Relaxed structures: Pm-3m HoHg(110) on Pm-3m NdHg(110)

1 cell of HoHg(110) on 1 of NdHg(110), with [001] along [001]; the film is strained by +3.8% and +3.8% in the plane and −3.0% along its normal. The learned potential PET-MAD placed the film on the substrate, for up to three pairs of terminations. DFT then relaxed up to 6 Å on each side of the interface, with the rest of the substrate held and the rest of the film rigid, and the same atoms of each slab alone.

The interface (10 Hg, 5 Ho and 5 Nd atoms), relaxed in r2SCAN+rVV10:
20
Lattice="3.8 0 0 0 5.3741 0 0 0 38.4" pbc="T T F"
Nd 3.796 5.356 7.104
Hg 1.896 2.67 7.349
Hg 1.909 5.372 9.8
Nd 0.001 2.682 10.084
Nd 0 0 12.809
Hg 1.9 2.687 12.809
Hg 1.899 0.008 15.471
Nd 3.797 2.695 15.569
Nd 3.793 0.014 18.195
Hg 1.893 2.7 18.296
Ho 3.792 2.707 20.837
Hg 1.893 0.022 20.899
Ho 3.792 0.022 23.388
Hg 1.893 2.712 23.371
Hg 1.892 0.023 25.903
Ho 3.792 2.71 25.903
Ho 3.797 0.016 28.474
Hg 1.886 2.707 28.474
Hg 1.888 0.021 31.014
Ho 3.79 2.703 30.968

The strained slab of Pm-3m HoHg(110) alone (5 Hg and 5 Ho atoms), relaxed in r2SCAN+rVV10:
10
Lattice="3.8 0 0 0 5.3741 0 0 0 24" pbc="T T F"
Hg 1.895 0.052 7.044
Ho 3.785 2.737 7.036
Ho 0.001 0.044 9.463
Hg 1.88 2.733 9.474
Hg 1.889 0.033 11.995
Ho 3.789 2.72 11.995
Ho 3.793 0.027 14.565
Hg 1.883 2.717 14.565
Hg 1.884 0.032 17.105
Ho 3.787 2.714 17.06
